Relaxed structures from a DFT study of Al on Si's site next to interstitial Co in Si (Fd-3m)

They can include metastable forms and reference structures, such as a clean host or a free molecule. Learned potentials proposed many of the starting structures, and made any amorphous part.

A periodic cell (AlCoSi255, net moment 2 μB), relaxed in HSE06:
257
Lattice="-10.8781 10.8781 10.8781 10.8781 -10.8781 10.8781 10.8781 10.8781 -10.8781" pbc="T T T"
Si 10.874 8.167 -8.167
Si 8.168 10.879 -8.15
Si 9.525 6.802 -6.801
Si 6.838 9.538 -6.759
Si 6.798 14.956 -6.8
Si 5.392 5.389 -5.389
Si 10.874 5.435 -5.436
Si 8.208 8.205 -5.389
Si 5.447 10.879 -5.429
Si 9.521 4.076 -4.076
Si 14.958 4.09 -4.09
Si 6.796 6.802 -4.072
Si 12.239 6.8 -4.081
Si 6.794 12.247 -4.074
Si 4.08 14.956 -4.081
Si 4.057 4.032 -4.032
Si 9.565 9.541 -4.032
Si 5.443 2.697 -2.696
Si 10.88 2.717 -2.717
Si 16.317 2.736 -2.736
Si 8.162 5.435 -2.723
Si 13.598 5.44 -2.722
Si 5.43 8.167 -2.723
Si 10.901 8.154 -2.697
Si 2.718 10.88 -2.719
Si 8.155 10.888 -2.712
Si 5.44 13.605 -2.713
Si 2.722 16.317 -2.723
Si 9.513 1.361 -1.361
Si 14.955 1.386 -1.386
Si 20.393 1.359 -1.359
Si 1.354 4.077 -1.355
Si 6.797 4.081 -1.358
Si 12.236 4.084 -1.361
Si 4.079 6.799 -1.36
Si 9.516 6.8 -1.358
Si 6.798 9.518 -1.36
Si 4.08 12.239 -1.361
Si 1.364 14.955 -1.365
Si 4.076 1.346 -1.346
Si 0 0.001 -0.002
Si 5.44 -0.008 0.008
Si 10.873 0.003 -0.003
Si 16.306 0.033 -0.033
Si 2.718 2.719 0.003
Si 8.157 2.722 0.001
Si 13.594 2.724 -0.003
Si 19.033 2.715 0.004
Si -0.004 5.439 0.003
Si 5.438 5.441 0.001
Si 10.875 5.44 0.001
Si 2.719 8.159 -0.001
Si 8.157 8.16 0.001
Si 0 10.876 -0.001
Si 5.438 10.878 -0.001
Si 2.722 13.597 -0.001
Si 14.862 -1.265 1.265
Si -1.313 14.911 1.338
Si 4.078 -1.363 1.363
Si 9.519 -1.359 1.359
Si 20.393 -1.355 1.355
Si 1.358 1.36 1.361
Si 6.798 1.36 1.361
Si 12.211 1.386 1.358
Si 17.673 1.352 1.363
Si -1.362 4.078 1.361
Si 4.079 4.08 1.36
Si 9.507 4.09 1.361
Si 14.957 4.078 1.359
Si 1.359 6.799 1.359
Si 6.795 6.802 1.361
Si 12.237 6.799 1.361
Si -1.361 9.518 1.36
Si 4.082 9.515 1.359
Si 9.518 9.518 1.36
Si 1.373 12.224 1.357
Si 6.799 12.238 1.359
Si 4.08 14.958 1.36
Si 1.359 17.677 1.36
Al 16.233 -2.636 2.636
Si 5.44 -2.719 2.719
Si 10.88 -2.719 2.719
Si 2.718 0 2.719
Si 8.16 0 2.719
Si 13.564 0.033 2.709
Si 0.006 2.727 2.721
Si 5.438 2.72 2.72
Si 10.861 2.736 2.72
Si 16.316 2.717 2.719
Si -2.721 5.438 2.72
Si 2.722 5.442 2.72
Si 8.152 5.446 2.721
Si 13.597 5.438 2.719
Si -0.001 8.158 2.719
Si 5.438 8.159 2.721
Si 10.878 8.159 2.72
Si 2.727 10.871 2.721
Si 8.155 10.876 2.72
Si 0.023 13.575 2.724
Si 5.439 13.598 2.719
Si -2.67 16.267 2.673
Si 2.72 16.319 2.719
Co 17.633 -4.037 4.036
Si 4.08 -4.076 4.076
Si 9.519 -4.079 4.079
Si 14.936 -4.119 4.119
Si 1.359 -1.36 4.079
Si 6.8 -1.36 4.078
Si 12.245 -1.363 4.076
Si -1.355 1.369 4.075
Si 4.078 1.36 4.079
Si 9.519 1.359 4.08
Si 14.96 1.352 4.076
Si 1.364 4.084 4.079
Si 6.797 4.08 4.08
Si 12.238 4.078 4.08
Si -1.36 6.798 4.078
Si 4.079 6.8 4.081
Si 9.518 6.8 4.08
Si 1.359 9.517 4.079
Si 6.797 9.518 4.08
Si -1.362 12.236 4.078
Si 4.08 12.238 4.079
Si 9.513 12.234 4.079
Si 1.361 14.959 4.078
Si 5.44 -5.433 5.433
Si 10.877 -5.439 5.439
Si 2.72 -2.719 5.437
Si 8.159 -2.72 5.438
Si 13.596 -2.728 5.45
Si 0.007 0.01 5.436
Si 5.439 -0.003 5.436
Si 10.882 -0.004 5.436
Si -2.72 2.72 5.439
Si 2.722 2.723 5.439
Si 8.158 2.718 5.439
Si 13.601 2.715 5.436
Si -5.439 5.438 5.438
Si 0.001 5.44 5.439
Si 5.439 5.44 5.44
Si 10.879 5.439 5.439
Si -2.726 8.157 5.433
Si 2.719 8.159 5.441
Si 8.157 8.158 5.44
Si -0.003 10.877 5.438
Si 5.438 10.879 5.44
Si 10.874 10.875 5.439
Si -2.716 13.601 5.443
Si 2.72 13.6 5.438
Si 8.158 13.596 5.439
Si 9.517 -6.798 6.799
Si 6.799 -4.078 6.799
Si 12.228 -4.075 6.804
Si 4.079 -1.36 6.799
Si 9.519 -1.36 6.797
Si 14.952 -1.355 6.796
Si 1.364 1.365 6.801
Si 6.798 1.355 6.794
Si 12.238 1.359 6.796
Si -1.361 4.08 6.798
Si 4.08 4.081 6.8
Si 9.518 4.08 6.798
Si -4.081 6.798 6.799
Si 1.36 6.799 6.8
Si 6.798 6.8 6.8
Si 12.242 6.799 6.794
Si -6.799 9.518 6.799
Si -1.371 9.517 6.788
Si 4.078 9.519 6.8
Si 9.516 9.518 6.8
Si -4.081 12.236 6.797
Si 1.358 12.239 6.794
Si 6.799 12.238 6.8
Si -0.017 8.158 8.142
Si 10.875 -8.159 8.159
Si 8.158 -5.439 8.16
Si 13.588 -5.436 8.166
Si 5.439 -2.719 8.159
Si 10.87 -2.721 8.165
Si 2.722 0.001 8.159
Si 8.158 -0.003 8.155
Si 0 2.723 8.159
Si 5.44 2.713 8.151
Si 10.878 2.719 8.156
Si -2.72 5.44 8.16
Si 2.723 5.442 8.163
Si 8.158 5.439 8.158
Si -5.44 8.158 8.159
Si 5.438 8.159 8.161
Si 10.884 8.157 8.151
Si -8.16 10.876 8.159
Si -2.721 10.877 8.156
Si 2.716 10.881 8.154
Si 8.155 10.874 8.163
Si 6.799 -6.8 9.519
Si 4.08 -4.079 9.518
Si 9.513 -4.079 9.523
Si 1.373 -1.357 9.532
Si 6.798 -1.359 9.519
Si 12.237 -1.361 9.517
Si -1.358 1.365 9.523
Si 4.08 1.361 9.518
Si 9.52 1.355 9.514
Si -4.08 4.084 9.523
Si 1.36 4.082 9.519
Si 6.794 4.074 9.509
Si -6.8 6.799 9.519
Si -1.359 6.799 9.519
Si 4.082 6.802 9.526
Si 9.523 6.804 9.509
Si -4.08 9.517 9.518
Si 1.333 9.52 9.492
Si 6.795 9.515 9.526
Si 12.236 9.517 9.518
Si 2.686 8.169 10.845
Si 5.438 -5.44 10.878
Si 2.727 -2.721 10.886
Si 8.155 -2.72 10.881
Si 0 0.001 10.881
Si 5.438 0.001 10.878
Si -2.72 2.723 10.881
Si 2.717 2.719 10.877
Si 8.155 2.712 10.869
Si -5.439 5.442 10.881
Si 0.004 5.442 10.882
Si 5.447 5.429 10.877
Si 10.885 5.443 10.869
Si -8.16 8.159 10.878
Si -2.719 8.159 10.878
Si 8.168 8.15 10.877
Si 6.797 -4.08 12.239
Si 4.082 -1.359 12.241
Si 1.359 1.361 12.239
Si 6.798 1.36 12.239
Si -1.359 4.081 12.239
Si 4.074 4.082 12.233
Si -4.079 6.8 12.239
Si 1.367 6.802 12.241
Si 6.838 6.759 12.217
Si 5.438 -2.721 13.598
Si 2.719 0.001 13.597
Si 8.157 -0.001 13.597
Si -0.008 2.713 13.599
Si 5.43 2.723 13.589
Si -2.719 5.44 13.598
Si 2.718 5.429 13.606
Si 4.079 -4.081 14.956
Si 1.359 -1.359 14.958
Si 6.795 -1.361 14.954
Si 4.079 1.36 14.957
Si -4.079 4.079 14.957
Si 1.35 4.074 14.953
Si 6.796 4.072 14.955
Si 2.722 -2.72 16.314
Si 5.438 -0.001 16.316
Si 2.709 2.712 16.314
Si 1.355 1.355 17.679

A periodic cell (AlCoSi255, net moment 2 μB), relaxed in DD-r2SCAN (8.5% exact exchange):
257
Lattice="-10.8755 10.8755 10.8755 10.8755 -10.8755 10.8755 10.8755 10.8755 -10.8755" pbc="T T T"
Si 10.87 8.165 -8.165
Si 8.165 10.874 -8.148
Si 9.521 6.8 -6.8
Si 6.837 9.532 -6.757
Si 12.233 9.515 -6.797
Si 6.796 14.953 -6.798
Si 5.397 5.393 -5.392
Si 10.87 5.434 -5.434
Si 8.201 8.197 -5.392
Si 5.445 10.874 -5.428
Si 9.519 4.075 -4.075
Si 14.954 4.089 -4.089
Si 6.794 6.8 -4.073
Si 12.236 6.798 -4.08
Si 6.792 12.243 -4.074
Si 4.078 14.953 -4.08
Si 4.059 4.035 -4.035
Si 9.558 9.534 -4.035
Si 5.441 2.697 -2.697
Si 10.877 2.716 -2.716
Si 16.313 2.735 -2.735
Si 8.16 5.434 -2.723
Si 13.594 5.439 -2.722
Si 5.429 8.165 -2.723
Si 10.896 8.152 -2.697
Si 2.716 10.877 -2.718
Si 8.153 10.884 -2.713
Si 5.438 13.601 -2.713
Si 2.72 16.313 -2.722
Si 9.51 1.361 -1.361
Si 14.951 1.385 -1.385
Si 20.388 1.359 -1.359
Si 1.355 4.076 -1.355
Si 6.795 4.08 -1.358
Si 12.233 4.083 -1.36
Si 4.078 6.797 -1.36
Si 9.513 6.798 -1.358
Si 6.797 9.515 -1.36
Si 4.079 12.236 -1.36
Si 1.363 14.952 -1.363
Si 4.075 1.346 -1.346
Si 0 0.002 -0.002
Si 5.438 -0.007 0.007
Si 10.87 0.003 -0.003
Si 16.301 0.032 -0.032
Si 2.718 2.718 0.003
Si 8.155 2.722 0.001
Si 13.59 2.724 -0.003
Si 19.028 2.715 0.005
Si -0.004 5.438 0.002
Si 5.436 5.44 0.001
Si 10.872 5.439 0.001
Si 16.312 5.436 0
Si 2.718 8.157 -0.001
Si 8.154 8.158 0.001
Si 0 10.873 0
Si 5.437 10.875 -0.001
Si 2.721 13.594 0
Si 14.862 -1.268 1.269
Si -1.317 14.911 1.341
Si 4.077 -1.363 1.363
Si 9.517 -1.359 1.359
Si 20.388 -1.355 1.355
Si 1.358 1.36 1.361
Si 6.796 1.36 1.36
Si 12.209 1.385 1.357
Si 17.669 1.351 1.363
Si -1.362 4.077 1.36
Si 4.078 4.079 1.36
Si 9.505 4.089 1.361
Si 14.953 4.077 1.359
Si 1.359 6.797 1.359
Si 6.794 6.8 1.36
Si 12.234 6.797 1.36
Si -1.361 9.516 1.36
Si 4.081 9.513 1.359
Si 9.515 9.516 1.36
Si 1.372 12.222 1.357
Si 6.797 12.235 1.359
Si 4.078 14.954 1.36
Si 1.358 17.673 1.36
Al 16.233 -2.64 2.64
Si 5.438 -2.719 2.719
Si 10.877 -2.719 2.719
Si 2.717 0 2.719
Si 8.157 0 2.719
Si 13.562 0.032 2.708
Si 0.005 2.725 2.72
Si 5.437 2.719 2.719
Si 10.859 2.735 2.719
Si 16.312 2.717 2.719
Si -2.72 5.437 2.719
Si 2.721 5.441 2.719
Si 8.15 5.444 2.721
Si 13.593 5.436 2.719
Si -0.001 8.156 2.719
Si 5.437 8.157 2.72
Si 10.875 8.157 2.719
Si 2.725 10.868 2.72
Si 8.153 10.873 2.719
Si 0.021 13.573 2.723
Si 5.437 13.594 2.719
Si -2.674 16.268 2.679
Si 2.719 16.315 2.718
Co 17.63 -4.036 4.036
Si 4.079 -4.075 4.075
Si 9.517 -4.078 4.078
Si 14.938 -4.119 4.119
Si 6.798 -1.36 4.077
Si 12.242 -1.362 4.075
Si -1.356 1.368 4.074
Si 4.077 1.359 4.079
Si 9.516 1.359 4.079
Si 14.956 1.352 4.075
Si 1.363 4.082 4.078
Si 6.796 4.078 4.08
Si 12.235 4.077 4.079
Si -1.36 6.796 4.078
Si 4.078 6.798 4.08
Si 9.515 6.798 4.08
Si 1.358 9.515 4.078
Si 6.795 9.516 4.08
Si -1.362 12.234 4.077
Si 4.078 12.235 4.078
Si 9.511 12.231 4.078
Si 1.36 14.956 4.077
Si 5.439 -5.431 5.432
Si 10.874 -5.438 5.438
Si 2.719 -2.718 5.436
Si 8.157 -2.719 5.437
Si 13.595 -2.727 5.447
Si 0.005 0.008 5.435
Si 5.437 -0.002 5.435
Si 10.879 -0.004 5.435
Si -2.72 2.719 5.438
Si 2.72 2.722 5.438
Si 8.156 2.718 5.438
Si 13.598 2.715 5.435
Si -5.438 5.437 5.437
Si 0.001 5.438 5.438
Si 5.437 5.438 5.439
Si 10.876 5.437 5.438
Si -2.726 8.155 5.432
Si 2.718 8.157 5.439
Si 8.155 8.157 5.439
Si -0.004 10.875 5.437
Si 5.437 10.876 5.439
Si 10.872 10.873 5.438
Si -2.716 13.599 5.442
Si 2.719 13.597 5.437
Si 8.156 13.593 5.438
Si 9.515 -6.797 6.797
Si 6.798 -4.077 6.797
Si 12.226 -4.074 6.802
Si 4.078 -1.359 6.797
Si 9.517 -1.36 6.796
Si 14.948 -1.355 6.795
Si 1.363 1.364 6.8
Si 6.796 1.356 6.793
Si 12.235 1.359 6.794
Si -1.361 4.079 6.797
Si 4.078 4.08 6.799
Si 9.515 4.079 6.797
Si -4.08 6.796 6.797
Si 1.359 6.797 6.798
Si 6.796 6.798 6.799
Si 12.238 6.797 6.793
Si -6.798 9.516 6.797
Si -1.371 9.515 6.787
Si 4.077 9.517 6.798
Si 9.514 9.516 6.799
Si -4.08 12.234 6.795
Si 1.358 12.236 6.792
Si 6.797 12.235 6.798
Si -0.017 8.157 8.141
Si 10.872 -8.157 8.157
Si 8.156 -5.438 8.158
Si 13.586 -5.435 8.163
Si 5.437 -2.719 8.157
Si 10.869 -2.72 8.162
Si 2.721 0 8.157
Si 8.156 -0.002 8.154
Si 0 2.722 8.157
Si 5.438 2.714 8.15
Si 10.875 2.718 8.154
Si -2.719 5.438 8.158
Si 2.723 5.441 8.161
Si 8.156 5.438 8.156
Si -5.439 8.156 8.157
Si 5.437 8.157 8.159
Si 10.88 8.155 8.15
Si -8.158 10.873 8.157
Si -2.721 10.875 8.154
Si 2.715 10.879 8.152
Si 8.153 10.871 8.161
Si 6.797 -6.798 9.517
Si 4.078 -4.078 9.516
Si 9.511 -4.078 9.52
Si 1.372 -1.357 9.529
Si 6.797 -1.359 9.517
Si 12.233 -1.361 9.515
Si -1.358 1.364 9.52
Si 4.079 1.361 9.515
Si 9.518 1.356 9.512
Si -4.079 4.082 9.52
Si 1.359 4.081 9.517
Si 6.792 4.074 9.508
Si -6.799 6.797 9.517
Si -1.359 6.797 9.517
Si 4.081 6.801 9.524
Si 9.52 6.802 9.508
Si -4.079 9.515 9.516
Si 1.333 9.518 9.491
Si 6.793 9.513 9.524
Si 12.233 9.515 9.515
Si 2.686 8.168 10.844
Si 2.725 -2.72 10.883
Si 8.153 -2.719 10.878
Si 0 0.001 10.878
Si 5.437 0.001 10.876
Si -2.719 2.722 10.878
Si 2.716 2.718 10.874
Si 8.153 2.713 10.867
Si -5.438 5.441 10.878
Si 0.004 5.441 10.88
Si 5.445 5.429 10.877
Si 10.881 5.441 10.867
Si 8.165 8.149 10.877
Si -8.158 8.157 10.876
Si -2.718 8.157 10.875
Si 6.795 -4.079 12.236
Si 4.081 -1.359 12.238
Si 1.358 1.361 12.236
Si 6.797 1.36 12.236
Si -1.359 4.08 12.236
Si 4.073 4.081 12.23
Si -4.078 6.798 12.236
Si 1.367 6.801 12.238
Si 6.837 6.757 12.219
Si 5.437 -2.72 13.594
Si 2.718 0.001 13.594
Si 8.154 -0.001 13.594
Si -0.007 2.714 13.596
Si 5.429 2.723 13.586
Si -2.718 5.438 13.595
Si 2.72 5.429 13.603
Si 1.351 4.074 14.949
Si 4.078 -4.079 14.953
Si 1.359 -1.359 14.954
Si 6.794 -1.36 14.951
Si 4.078 1.361 14.954
Si -4.078 4.078 14.953
Si 6.794 4.073 14.951
Si 2.721 -2.719 16.31
Si 5.436 -0.001 16.312
Si 2.71 2.713 16.31
Si 1.355 1.356 17.675

A periodic cell (AlCoSi255, net moment 2 μB), relaxed in r2SCAN:
257
Lattice="-10.8885 10.8885 10.8885 10.8885 -10.8885 10.8885 10.8885 10.8885 -10.8885" pbc="T T T"
Si 10.882 8.174 -8.174
Si 8.173 10.884 -8.159
Si 9.528 6.808 -6.808
Si 6.846 9.536 -6.763
Si 12.247 9.526 -6.805
Si 6.804 14.97 -6.806
Si 5.408 5.401 -5.401
Si 10.882 5.441 -5.441
Si 8.209 8.202 -5.401
Si 5.451 10.884 -5.437
Si 9.53 4.08 -4.08
Si 14.972 4.094 -4.093
Si 6.802 6.808 -4.082
Si 12.249 6.807 -4.086
Si 6.8 12.256 -4.08
Si 4.083 14.97 -4.084
Si 4.067 4.042 -4.042
Si 9.568 9.543 -4.042
Si 5.448 2.701 -2.7
Si 10.89 2.72 -2.72
Si 16.332 2.738 -2.738
Si 8.169 5.441 -2.728
Si 13.61 5.446 -2.726
Si 5.436 8.174 -2.728
Si 10.909 8.162 -2.701
Si 2.719 10.891 -2.721
Si 8.163 10.896 -2.717
Si 5.445 13.616 -2.718
Si 2.723 16.333 -2.724
Si 9.521 1.363 -1.363
Si 14.968 1.387 -1.387
Si 20.412 1.361 -1.36
Si 1.357 4.081 -1.358
Si 6.803 4.086 -1.36
Si 12.247 4.089 -1.363
Si 4.084 6.805 -1.363
Si 9.524 6.807 -1.36
Si 6.805 9.526 -1.363
Si 4.084 12.25 -1.362
Si 1.364 14.969 -1.364
Si 4.08 1.348 -1.348
Si 0.001 0.002 -0.002
Si 5.445 -0.007 0.007
Si 10.882 0.004 -0.003
Si 16.32 0.032 -0.032
Si 2.721 2.722 0.003
Si 8.164 2.726 0
Si 13.606 2.728 -0.004
Si 19.051 2.717 0.005
Si -0.003 5.444 0.002
Si 5.443 5.446 0
Si 10.884 5.446 0
Si 16.332 5.443 0
Si 2.722 8.167 -0.001
Si 8.164 8.167 0
Si 0 10.886 0
Si 5.443 10.888 -0.001
Si 2.724 13.61 0
Si 14.881 -1.271 1.271
Si -1.32 14.93 1.346
Si 4.082 -1.364 1.365
Si 9.528 -1.361 1.361
Si 20.413 -1.356 1.356
Si 1.359 1.362 1.362
Si 6.805 1.362 1.362
Si 12.223 1.387 1.358
Si 17.689 1.352 1.364
Si -1.363 4.082 1.362
Si 4.083 4.084 1.361
Si 9.516 4.094 1.362
Si 14.97 4.082 1.361
Si 1.361 6.805 1.36
Si 6.802 6.808 1.362
Si 12.248 6.805 1.362
Si -1.362 9.527 1.361
Si 4.086 9.524 1.36
Si 9.526 9.527 1.361
Si 1.373 12.237 1.358
Si 6.805 12.249 1.36
Si 4.083 14.972 1.361
Si 1.359 17.694 1.362
Al 16.253 -2.644 2.644
Si 5.445 -2.722 2.722
Si 10.89 -2.722 2.722
Si 2.72 -0.001 2.722
Si 8.167 0.001 2.722
Si 13.578 0.032 2.711
Si 0.004 2.727 2.724
Si 5.443 2.722 2.723
Si 10.872 2.738 2.722
Si 16.332 2.72 2.722
Si -2.723 5.443 2.722
Si 2.724 5.447 2.722
Si 13.609 5.443 2.722
Si 8.159 5.451 2.724
Si -0.001 8.166 2.722
Si 5.443 8.167 2.724
Si 10.888 8.167 2.723
Si 2.728 10.882 2.723
Si 8.163 10.886 2.722
Si 0.021 13.589 2.726
Si 5.444 13.611 2.722
Si -2.679 16.289 2.686
Si 2.722 16.335 2.721
Co 17.649 -4.039 4.039
Si 4.083 -4.08 4.08
Si 9.528 -4.082 4.083
Si 14.962 -4.125 4.125
Si 6.806 -1.361 4.082
Si 12.258 -1.364 4.08
Si -1.359 1.367 4.079
Si 4.082 1.361 4.083
Si 9.528 1.36 4.084
Si 14.974 1.352 4.08
Si 1.364 4.087 4.083
Si 6.804 4.083 4.084
Si 12.25 4.082 4.084
Si -1.362 6.804 4.083
Si 4.083 6.807 4.085
Si 9.527 6.806 4.084
Si 1.36 9.527 4.083
Si 6.803 9.527 4.084
Si -1.364 12.249 4.082
Si 9.523 12.246 4.083
Si 4.083 12.25 4.083
Si 1.361 14.974 4.082
Si 5.445 -5.438 5.438
Si 10.888 -5.444 5.444
Si 2.722 -2.721 5.442
Si 8.167 -2.722 5.444
Si 0.004 0.007 5.442
Si 5.444 -0.002 5.442
Si 10.893 -0.005 5.441
Si -2.723 2.722 5.444
Si 2.723 2.725 5.445
Si 8.166 2.721 5.444
Si 13.615 2.717 5.441
Si -5.445 5.443 5.444
Si 0.001 5.445 5.445
Si 5.444 5.445 5.446
Si 10.889 5.444 5.444
Si -2.729 8.165 5.438
Si 2.721 8.167 5.446
Si 8.165 8.166 5.446
Si -0.004 10.888 5.443
Si 5.443 10.889 5.446
Si 10.885 10.887 5.445
Si -2.72 13.617 5.447
Si 2.722 13.614 5.443
Si 8.165 13.609 5.445
Si 13.614 -2.73 5.452
Si 9.526 -6.805 6.805
Si 6.806 -4.082 6.806
Si 12.243 -4.079 6.808
Si 4.083 -1.361 6.805
Si 9.528 -1.362 6.804
Si 14.966 -1.356 6.804
Si 1.364 1.365 6.808
Si 6.804 1.358 6.802
Si 12.249 1.361 6.803
Si -1.362 4.084 6.805
Si 4.083 4.084 6.807
Si 9.526 4.084 6.805
Si -4.085 6.804 6.806
Si 1.361 6.805 6.807
Si 6.804 6.806 6.807
Si 12.252 6.805 6.802
Si -6.806 9.527 6.805
Si -1.372 9.526 6.795
Si 4.082 9.528 6.807
Si 9.526 9.527 6.807
Si -4.085 12.249 6.803
Si 6.805 12.249 6.807
Si 1.359 12.251 6.8
Si 10.885 -8.167 8.167
Si 8.165 -5.445 8.168
Si 13.603 -5.441 8.171
Si 5.444 -2.722 8.167
Si 10.883 -2.724 8.171
Si 2.724 0 8.167
Si 8.166 -0.002 8.164
Si 0 2.725 8.167
Si 5.445 2.718 8.161
Si 10.888 2.722 8.164
Si -2.722 5.445 8.168
Si 2.726 5.447 8.171
Si 8.166 5.444 8.167
Si -5.445 8.166 8.167
Si -0.016 8.166 8.151
Si 5.443 8.167 8.169
Si 10.892 8.165 8.161
Si -8.167 10.886 8.167
Si -2.724 10.888 8.163
Si 2.718 10.892 8.161
Si 8.163 10.884 8.171
Si 6.805 -6.807 9.528
Si 4.083 -4.083 9.527
Si 9.523 -4.083 9.531
Si 1.373 -1.358 9.54
Si 6.805 -1.36 9.528
Si 12.248 -1.362 9.527
Si -1.359 1.365 9.531
Si 4.084 1.362 9.527
Si 9.529 1.358 9.524
Si -4.084 4.087 9.531
Si 1.361 4.086 9.528
Si 6.8 4.08 9.521
Si -6.807 6.805 9.528
Si -1.36 6.805 9.528
Si 4.086 6.809 9.536
Si 9.53 6.81 9.521
Si -4.084 9.527 9.527
Si 1.335 9.53 9.502
Si 6.801 9.524 9.536
Si 12.248 9.526 9.527
Si 2.728 -2.723 10.896
Si 8.163 -2.722 10.891
Si 0 0 10.891
Si 5.443 0.001 10.889
Si -2.723 2.725 10.891
Si 2.719 2.721 10.887
Si 8.163 2.717 10.882
Si -5.445 5.447 10.891
Si 0.004 5.447 10.893
Si 5.451 5.437 10.893
Si 10.893 5.447 10.882
Si -8.168 8.167 10.889
Si -2.721 8.167 10.888
Si 2.689 8.178 10.857
Si 8.173 8.159 10.893
Si 4.077 4.085 12.244
Si 6.846 6.764 12.241
Si 6.803 -4.084 12.25
Si 4.086 -1.36 12.253
Si 1.36 1.362 12.251
Si 6.805 1.363 12.251
Si -1.36 4.084 12.25
Si -4.083 6.806 12.25
Si 1.369 6.809 12.253
Si 5.443 -2.723 13.611
Si 2.722 0.002 13.61
Si 8.164 0 13.61
Si -0.006 2.718 13.612
Si 5.436 2.728 13.603
Si -2.722 5.445 13.611
Si 2.726 5.437 13.618
Si 4.083 -4.084 14.971
Si 1.361 -1.36 14.972
Si 6.802 -1.362 14.969
Si 4.084 1.363 14.972
Si -4.083 4.083 14.971
Si 1.354 4.08 14.967
Si 6.802 4.082 14.969
Si 2.724 -2.722 16.33
Si 5.443 0 16.331
Si 2.714 2.717 16.33
Si 1.357 1.358 17.696
